Relaxed point defects in TlBaF5 (R-3)

Each is one defect in a periodic cell, named by the atoms that it adds and removes. Nearby atoms may have rearranged, and its site needn't be the most stable one. Unless it was free, the lattice is the bulk crystal's, which may come from another functional.

One interstitial Ag atom (AgBa12F60Tl12), relaxed in r2SCAN with the lattice free:
85
Lattice="0 -8.6089 -6.9162 -7.4555 4.3044 -6.9163 0 -0.0001 -20.7488" pbc="T T T"
F -7.028 -2.601 -32.327
F -5.18 -3.64 -30.457
Ba -3.335 -5.491 -29.251
F -6.877 -1.977 -28.292
F -6.621 1.609 -27.68
F -4.802 -1.169 -26.825
F -3.503 -5.432 -26.643
F -5.797 -3.821 -26.422
Tl -6.862 -1.859 -26.036
Tl -1.804 -6.848 -25.797
Ba -3.138 -2.932 -25.814
F -6.237 3.111 -25.41
F -6.485 0.32 -25.189
F -1.372 -4.719 -25.008
F -2.564 -0.655 -24.745
F -4.687 -4.905 -24.152
F -5.536 -2.18 -24.239
F -1.71 -6.919 -23.541
F -4.077 0.884 -23.332
F -3.016 -2.883 -23.169
Tl -2.421 -0.647 -22.567
Ba -6.452 0.145 -22.581
Ag -0.013 -8.582 -22.458
Ba -1.03 -4.396 -22.335
Tl -5.061 -3.603 -22.349
F -7.013 -2.589 -21.969
F -4.466 -1.368 -21.748
F -3.405 -5.135 -21.584
F -5.772 2.668 -21.375
F -2.794 0.654 -20.764
F -1.946 -2.071 -20.677
F -4.918 -3.595 -20.171
F -6.109 0.468 -19.909
F -0.996 -4.571 -19.727
F -1.245 -7.362 -19.506
Ba -4.344 -1.318 -19.102
Tl -5.677 2.597 -19.12
Ba -3.343 -5.504 -18.898
Tl -0.619 -2.392 -18.88
F -1.685 -0.43 -18.494
F -3.978 1.181 -18.273
F -2.679 -3.082 -18.091
F -6.784 -1.727 -17.829
F -6.618 1.608 -17.323
F -0.86 -5.86 -17.236
F -0.605 -2.274 -16.625
F -4.695 -1.187 -16.416
F -3.448 -5.423 -16.252
F -5.778 -3.828 -16.031
Tl -6.849 -1.855 -15.651
Ba -4.147 1.24 -15.665
Tl -1.801 -6.834 -15.433
Ba -3.13 -2.947 -15.419
F -6.234 3.092 -15.053
F -6.45 0.276 -14.831
F -1.303 -4.634 -14.668
F -2.302 -0.611 -14.459
F -4.685 -4.903 -13.761
F -5.535 -2.183 -13.848
F -1.879 -6.714 -13.255
F -4.039 0.782 -12.992
F -2.995 -2.83 -12.811
F -0.454 -1.649 -12.59
Tl -2.411 -0.657 -12.203
Ba -6.468 0.145 -12.186
Ba -1.013 -4.396 -11.982
Tl -5.071 -3.593 -11.964
F -4.487 -1.42 -11.357
F -3.443 -5.032 -11.175
F -5.602 2.463 -10.913
F -2.796 0.652 -10.407
F -1.947 -2.068 -10.32
F -6.179 0.384 -9.499
F -1.032 -4.527 -9.336
F -1.248 -7.343 -9.115
Ba -4.351 -1.304 -8.749
Tl -5.681 2.583 -8.735
Tl -0.633 -2.395 -8.517
F -1.704 -0.423 -8.136
F -4.034 1.172 -7.915
F -2.787 -3.064 -7.752
F -0.863 -5.859 -6.844
F -0.698 -2.523 -6.338
Ba -4.138 1.254 -5.269
F -0.469 -1.662 -2.199
